Relaxed crystal structures

BaTe4O9 (C2/c), relaxed in HSE06:
{"group": "C2/c", "cell": {"a": 19.999, "b": 4.573, "c": 23.236, "beta": 112.92}, "sites": [["Ba", "8f", 0.2081, 0.2165, 0.1588], ["Te", "8f", 0.0437, 0.3233, 0.6544], ["Te", "8f", 0.0818, 0.3561, 0.5074], ["Te", "8f", 0.1161, 0.171, 0.2821], ["Te", "8f", 0.1965, 0.0221, 0.451], ["O", "8f", 0.0052, 0.5053, 0.0568], ["O", "8f", 0.0632, 0.2873, 0.183], ["O", "8f", 0.0941, 0.211, 0.7467], ["O", "8f", 0.1147, 0.2671, 0.4361], ["O", "8f", 0.1268, 0.2649, 0.6403], ["O", "8f", 0.1338, 0.3077, 0.0321], ["O", "8f", 0.1691, 0.0547, 0.8618], ["O", "8f", 0.2039, 0.2353, 0.2763], ["O", "8f", 0.2381, 0.1831, 0.5496]]}

BaSe2O5 (P21/c), relaxed in HSE06:
{"group": "P2_1/c", "cell": {"a": 4.578, "b": 11.893, "c": 9.878, "beta": 92.54}, "sites": [["Ba", "4e", 0.242, 0.1688, 0.4623], ["Se", "4e", 0.177, 0.6019, 0.7432], ["Se", "4e", 0.2718, 0.5843, 0.351], ["O", "4e", 0.1056, 0.036, 0.1619], ["O", "4e", 0.1591, 0.1543, 0.7583], ["O", "4e", 0.2309, 0.6913, 0.4558], ["O", "4e", 0.235, 0.5574, 0.9021], ["O", "4e", 0.2889, 0.6424, 0.1989]]}

Ba4PtO6 (R-3c), relaxed in HSE06:
{"group": "R-3c", "cell": {"a": 10.232, "c": 12.664}, "sites": [["Ba", "6a", 0, 0, 0.25], ["Ba", "18e", 0.371, 0, 0.25], ["Pt", "6b", 0, 0, 0], ["O", "36f", 0.0227, 0.1761, 0.4061]]}

Ba4HfO6 (R-3c), relaxed in HSE06:
{"group": "R-3c", "cell": {"a": 10.394, "c": 12.872}, "sites": [["Ba", "6a", 0, 0, 0.25], ["Ba", "18e", 0.362, 0, 0.25], ["Hf", "6b", 0, 0, 0], ["O", "36f", 0.0236, 0.1762, 0.4041]]}

BaIn2Se4 (Fddd), relaxed in HSE06:
{"group": "Fddd", "origin": 2, "cell": {"a": 13.679, "b": 22.723, "c": 23.154}, "sites": [["Ba", "8a", 0.125, 0.125, 0.125], ["Ba", "8b", 0.125, 0.125, 0.625], ["Ba", "16g", 0.125, 0.125, 0.373], ["In", "32h", 0.0871, 0.3041, 0.2498], ["In", "32h", 0.1245, 0.2624, 0.7506], ["Se", "32h", 0.0011, 0.25, 0.3352], ["Se", "32h", 0.0013, 0.2503, 0.6652], ["Se", "32h", 0.0031, 0.0938, 0.249], ["Se", "32h", 0.0176, 0.0834, 0.7511]]}

BaInSnH (P3m1), relaxed in HSE06:
{"group": "P3m1", "cell": {"a": 4.773, "c": 5.416}, "sites": [["Ba", "1a", 0, 0, 0], ["In", "1b", "1/3", "2/3", 0.4356], ["Sn", "1c", "2/3", "1/3", 0.5706], ["H", "1b", "1/3", "2/3", 0.0799]]}

Ba4AgGa5Se12 (P-4), relaxed in HSE06:
{"group": "P-4", "cell": {"a": 13.848, "c": 6.572}, "sites": [["Ag", "2g", 0, 0.5, 0.1991], ["Ba", "4h", 0.0247, 0.2857, 0.4683], ["Ba", "4h", 0.2155, 0.469, 0.9532], ["Ga", "1a", 0, 0, 0], ["Ga", "1d", 0.5, 0.5, 0.5], ["Ga", "4h", 0.1368, 0.7555, 0.9548], ["Ga", "4h", 0.2551, 0.635, 0.4504], ["Se", "4h", -0.002, 0.6524, 0.9626], ["Se", "4h", 0.0849, 0.8949, 0.7653], ["Se", "4h", 0.143, 0.5044, 0.4675], ["Se", "4h", 0.1934, 0.7827, 0.2974], ["Se", "4h", 0.2819, 0.6883, 0.7974], ["Se", "4h", 0.3945, 0.582, 0.2637]]}

BaCaIn4Se8 (Fddd), relaxed in HSE06:
{"group": "Fddd", "origin": 2, "cell": {"a": 13.587, "b": 22.26, "c": 22.225}, "sites": [["Ba", "8a", 0.125, 0.125, 0.125], ["Ba", "8b", 0.125, 0.125, 0.625], ["Ca", "16g", 0.125, 0.125, 0.3726], ["In", "32h", 0.0881, 0.3043, 0.2469], ["In", "32h", 0.1254, 0.262, 0.7496], ["Se", "32h", 0.0102, 0.2488, 0.3388], ["Se", "32h", -0.0012, 0.2523, 0.6618], ["Se", "32h", 0.0079, 0.0933, 0.2552], ["Se", "32h", 0.0186, 0.0867, 0.7575]]}

Ba3SrHfO6 (R-3c), relaxed in HSE06:
{"group": "R-3c", "cell": {"a": 10.429, "c": 12.348}, "sites": [["Sr", "6a", 0, 0, 0.25], ["Ba", "18e", 0.3569, 0, 0.25], ["Hf", "6b", 0, 0, 0], ["O", "36f", 0.0222, 0.1731, 0.3982]]}

Ba3SrHfO6 (R-3c), relaxed in HSEsol:
{"group": "R-3c", "cell": {"a": 10.312, "c": 12.25}, "sites": [["Sr", "6a", 0, 0, 0.25], ["Ba", "18e", 0.3576, 0, 0.25], ["Hf", "6b", 0, 0, 0], ["O", "36f", 0.0212, 0.1733, 0.3981]]}
